Relaxed point defects in GeS2Ga (P-3m1)

Each is one defect in a periodic cell, named by the atoms that it adds and removes. Nearby atoms may have rearranged, and its site needn't be the most stable one. Unless it was free, the lattice is the bulk crystal's, which may come from another functional.

S in place of one Ga atom (Ga13Ge14S29, charge -1), loosely relaxed in r2SCAN+rVV10:
56
Lattice="7.1957 6.2317 0 -1.7989 9.3475 0 0 0 15.2731" pbc="T T T"
Ge 0.027 2.059 1.01
Ge 1.824 5.179 0.97
Ge 5.432 5.177 0.999
Ge 0.027 8.301 1.003
Ge 3.626 8.29 0.994
Ge 1.832 11.408 1.03
Ge 5.427 11.416 0.983
S 1.797 3.15 2.227
S 0.002 6.244 2.231
S 3.583 6.226 2.214
S 1.818 9.337 2.241
S 5.397 9.376 2.219
S 7.192 6.228 2.253
S 3.624 12.479 2.253
S 0.236 10.573 4.928
S 5.174 7.453 5
S -0.007 4.244 5.34
S 3.625 4.268 5.324
S 1.729 7.323 5.388
S 3.656 10.555 5.403
S 5.368 13.757 5.777
Ga 1.831 3.048 6.207
Ga 3.704 6.372 6.288
Ga 5.401 9.28 6.268
Ga 1.688 9.495 6.264
Ga 0.042 6.253 6.502
Ga 3.479 12.545 6.532
S -1.688 9.16 7.06
Ga 1.809 2.967 8.675
Ga 3.637 6.188 8.739
Ga 5.389 9.229 8.704
Ga 1.74 9.297 8.736
Ga 0.021 6.14 8.901
Ga 3.527 12.379 8.943
Ga 5.39 15.299 9.291
S 0.001 1.975 9.839
S 1.856 5.047 9.798
S 3.579 8.263 9.819
S 1.729 11.309 9.933
S 5.39 11.298 9.88
S 5.269 5.073 10.101
S 0.13 8.157 10.086
S 0.013 0.041 13.024
S 1.796 3.151 13.016
S 0.005 6.253 13.03
S 3.593 6.275 13.021
S 1.805 9.388 13.037
S 5.385 9.376 13.021
S 3.607 12.489 13.032
Ge -0.026 4.207 14.266
Ge 3.57 4.218 14.255
Ge 1.77 7.33 14.274
Ge 5.363 7.332 14.269
Ge 3.58 10.439 14.278
Ge -0.017 10.452 14.271
Ge 5.374 13.559 14.265

S in place of one Ga atom (Ga13Ge14S29, charge -3), loosely relaxed in r2SCAN+rVV10:
56
Lattice="7.1957 6.2317 0 -1.7989 9.3475 0 0 0 15.2731" pbc="T T T"
Ge 1.823 5.162 1.003
Ge 0.016 2.032 1.067
Ge 5.428 5.15 1.074
Ge 0.024 8.276 1.073
Ge 3.622 8.273 1.056
Ge 1.819 11.381 1.059
Ge 5.419 11.387 1.063
S 1.79 3.131 2.266
S 0.023 6.204 2.277
S 3.575 6.206 2.272
S 1.818 9.327 2.301
S 5.39 9.344 2.298
S 3.573 12.427 2.297
S 5.392 15.561 2.323
S 0.249 10.553 4.863
S 5.344 13.246 4.895
S 5.229 7.373 5.023
S -0.005 4.159 5.349
S 3.575 4.228 5.34
S 1.71 7.272 5.345
S 3.554 10.366 5.515
Ga 1.77 2.968 6.224
Ga 3.68 12.573 6.239
Ga 3.693 6.338 6.267
Ga -0.202 6.393 6.293
Ga 5.424 9.217 6.283
Ga 1.526 9.382 6.318
S -1.451 9.25 7.208
Ga 1.768 3.012 8.668
Ga -0.049 6.318 8.729
Ga 3.673 6.259 8.712
Ga 5.453 9.279 8.733
Ga 3.644 12.561 8.693
Ga 1.712 9.32 8.758
Ga -1.725 9.333 9.296
S 1.813 5.174 9.654
S 3.613 8.321 9.826
S 1.825 11.442 9.769
S 5.389 11.415 9.793
S 5.318 5.162 10.033
S 0.032 2.193 10.061
S 0.147 8.206 10.16
S 1.799 3.141 13.078
S -0.009 6.236 13.091
S 7.189 6.244 13.086
S 3.582 6.253 13.076
S 1.806 9.384 13.09
S 5.379 9.36 13.092
S 3.612 12.469 13.086
Ge -0.03 4.192 14.337
Ge 3.563 4.199 14.324
Ge 1.765 7.31 14.328
Ge 5.354 7.314 14.338
Ge -0.029 10.432 14.329
Ge 3.564 10.428 14.346
Ge 5.363 13.538 14.339

S in place of one Ge atom (Ga14Ge13S29, charge -2), loosely relaxed in r2SCAN+rVV10:
56
Lattice="7.1957 6.2317 0 -1.7989 9.3475 0 0 0 15.2731" pbc="T T T"
S 0.023 2.092 0.38
Ge 3.601 8.393 1.028
Ge 5.393 11.301 1.04
Ge 1.729 11.468 1.049
Ge 1.891 5.115 1.064
Ge 5.504 5.213 1.059
Ge -0.095 8.274 1.064
S 0.028 6.112 2.225
S 3.648 6.332 2.215
S 1.672 9.328 2.243
S 3.606 12.447 2.176
S 2.122 3.311 2.444
S 5.082 9.466 2.407
S 5.407 15.238 2.442
S -0.005 4.144 5.365
S 3.616 4.156 5.411
S 1.79 7.258 5.379
S 5.386 7.264 5.365
S -0.01 10.377 5.363
S 3.571 10.389 5.394
S 5.386 13.465 5.404
Ga 1.802 3.105 6.425
Ga 0 6.212 6.447
Ga 3.6 6.234 6.45
Ga 1.785 9.34 6.441
Ga 5.388 9.342 6.424
Ga 5.39 15.566 6.42
Ga 3.599 12.448 6.483
Ga 1.796 3.109 8.857
Ga 0.006 6.227 8.873
Ga 3.602 6.225 8.877
Ga 7.193 6.229 8.851
Ga 1.8 9.343 8.869
Ga 5.395 9.345 8.857
Ga 3.603 12.456 8.899
S 0.001 2.071 9.919
S 1.804 5.18 9.924
S 5.408 5.193 9.939
S 0.001 8.314 9.917
S 3.608 8.304 9.924
S 1.799 11.417 9.931
S 5.412 11.415 9.938
S 3.463 6.131 12.923
S -0.018 6.429 12.88
S 1.955 9.319 12.89
S 1.83 3.078 12.98
S 7.15 6.258 13.004
S 5.411 9.416 12.974
S 3.602 12.487 12.997
Ge 1.785 7.301 14.125
Ge 3.557 4.193 14.211
Ge 3.581 10.365 14.193
Ge 5.437 13.528 14.187
Ge 0.014 4.073 14.347
Ge 5.474 7.385 14.379
Ge -0.102 10.436 14.389

S in place of one Ge atom (Ga14Ge13S29, charge -4), loosely relaxed in r2SCAN+rVV10:
56
Lattice="7.1957 6.2317 0 -1.7989 9.3475 0 0 0 15.2731" pbc="T T T"
S 0.025 2.021 0.377
Ge 1.9 5.138 1.041
Ge -0.111 8.282 1.049
Ge 3.605 8.4 1.005
Ge 5.395 11.307 1.014
Ge 1.72 11.491 1.001
Ge 5.514 5.243 1.07
S 3.591 12.462 2.14
S 0.02 6.129 2.193
S 3.64 6.365 2.229
S 1.667 9.337 2.201
S 2.115 3.334 2.413
S 5.078 9.484 2.395
S 5.419 15.204 2.484
S 3.338 10.531 5.211
S -0.221 4.247 5.269
S -0.178 10.474 5.293
S 1.632 7.378 5.422
S 5.24 7.371 5.358
S 3.383 4.247 5.469
S 5.196 13.583 5.532
Ga -0.148 6.251 6.441
Ga 1.652 9.52 6.447
Ga 5.139 9.506 6.425
Ga 1.514 3.159 6.471
Ga 3.467 6.344 6.46
Ga 7.062 6.4 6.479
Ga 3.374 12.465 6.495
Ga 0.129 6.107 8.848
Ga 5.673 9.224 8.828
Ga 1.964 2.919 8.88
Ga 3.744 6.18 8.865
Ga -1.599 9.331 8.891
Ga 2.063 9.301 8.865
Ga 3.725 12.262 8.893
S 1.954 5.075 9.876
S 5.569 5.08 9.851
S 0.222 8.208 9.87
S 3.848 8.214 9.971
S 5.575 11.311 9.973
S 0.221 1.952 10.115
S 1.979 11.297 10.081
S 2.005 9.289 12.85
S 3.438 6.118 12.906
S -0.011 6.39 12.947
S 1.807 3.089 12.982
S 7.148 6.221 12.975
S 5.452 9.449 13.002
S 3.605 12.473 12.969
Ge 1.804 7.302 14.146
Ge 3.554 4.191 14.195
Ge 3.575 10.373 14.187
Ge 5.424 13.52 14.203
Ge -0.101 10.412 14.343
Ge 0.023 4.049 14.403
Ge 5.458 7.369 14.358

Ge in place of one Ga atom (Ga31Ge33S64, charge +1), relaxed in r2SCAN+rVV10:
128
Lattice="14.3915 0 0 7.1957 12.4634 0 0 0 15.2731" pbc="T T T"
Ge 3.586 2.06 0.993
Ge 7.185 2.06 0.992
Ge 10.783 2.06 0.992
Ge 14.381 2.06 0.993
Ge 5.385 5.176 0.992
Ge 8.983 5.176 0.992
Ge 12.581 5.177 0.997
Ge 16.179 5.176 0.998
Ge 7.184 8.292 0.992
Ge 10.783 8.292 0.997
Ge 14.38 8.292 0.999
Ge 17.978 8.292 0.998
Ge 8.984 11.407 0.993
Ge 12.582 11.408 0.998
Ge 16.179 11.408 0.998
Ge 19.777 11.407 0.993
S 1.789 3.095 2.231
S 5.388 3.1 2.225
S 8.984 3.1 2.225
S 12.582 3.095 2.229
S 3.59 6.215 2.229
S 7.186 6.216 2.225
S 10.781 6.215 2.228
S 14.381 6.215 2.23
S 5.392 9.334 2.23
S 8.98 9.334 2.229
S 12.581 9.332 2.231
S 16.182 9.333 2.23
S 7.186 12.448 2.224
S 14.382 12.45 2.229
S 10.779 12.45 2.229
S 17.984 12.451 2.23
S 5.383 1.023 5.344
S 9.002 1.023 5.347
S 3.592 4.131 5.342
S 10.795 4.131 5.344
S 14.39 4.146 5.343
S 5.399 7.259 5.345
S 8.988 7.261 5.345
S 12.592 7.254 5.346
S 16.187 7.254 5.346
S 10.799 10.364 5.346
S 14.39 10.372 5.345
S 17.983 10.364 5.347
S 1.752 0.998 5.399
S 12.639 0.995 5.401
S 7.192 4.138 5.352
S 7.194 10.42 5.397
Ga 5.392 3.1 6.418
Ga 8.99 3.101 6.419
Ga 12.595 3.144 6.43
Ga 16.184 3.144 6.431
Ga 3.589 6.216 6.412
Ga 7.193 6.214 6.419
Ga 10.795 6.218 6.412
Ga 14.389 6.227 6.419
Ga 9.032 9.312 6.432
Ga 12.604 9.325 6.418
Ga 16.175 9.325 6.418
Ga 19.748 9.311 6.433
Ga 10.825 12.419 6.432
Ga 14.387 12.445 6.412
Ga 17.955 12.418 6.432
Ge 7.196 12.442 6.479
Ga 5.403 3.105 8.849
Ga 8.989 3.106 8.849
Ga 3.601 6.214 8.847
Ga 10.789 6.214 8.847
Ga 16.187 9.331 8.849
Ga 14.391 12.453 8.846
Ga 3.628 0.002 8.856
Ga 10.764 0.001 8.856
Ga 1.825 3.123 8.856
Ga 12.565 3.125 8.855
Ga 7.196 6.207 8.85
Ga 14.392 6.223 8.851
Ga 5.394 9.301 8.856
Ga 8.998 9.3 8.856
Ga 12.597 9.331 8.85
Ga 7.196 12.45 8.984
S 3.601 2.067 9.922
S 7.196 2.063 9.913
S 10.788 2.066 9.921
S 14.389 2.085 9.896
S 5.396 5.177 9.915
S 8.994 5.177 9.916
S 12.591 5.187 9.92
S 16.19 5.185 9.921
S 7.195 8.287 9.92
S 10.799 8.289 9.918
S 14.392 8.295 9.92
S 17.983 8.289 9.918
S 9.012 11.399 9.897
S 12.598 11.408 9.918
S 16.184 11.408 9.918
S 19.772 11.401 9.895
S 0.009 0.006 13.044
S 3.606 0.004 13.045
S 7.205 0.004 13.046
S 10.803 0.004 13.045
S 1.806 3.121 13.045
S 5.406 3.121 13.045
S 9.004 3.121 13.045
S 12.603 3.121 13.047
S 3.605 6.238 13.046
S 7.205 6.237 13.045
S 10.805 6.238 13.047
S 14.401 6.239 13.05
S 5.405 9.354 13.044
S 9.005 9.354 13.046
S 12.603 9.352 13.05
S 16.198 9.352 13.049
Ge 1.81 1.047 14.277
Ge 5.408 1.047 14.278
Ge 9.004 1.047 14.278
Ge 12.601 1.046 14.278
Ge 3.609 4.162 14.278
Ge 7.206 4.162 14.277
Ge 10.802 4.162 14.278
Ge 14.402 4.162 14.281
Ge 5.407 7.277 14.278
Ge 9.005 7.277 14.278
Ge 12.602 7.278 14.282
Ge 16.201 7.278 14.282
Ge 7.206 10.393 14.276
Ge 10.804 10.394 14.281
Ge 14.402 10.394 14.281
Ge 18 10.394 14.28
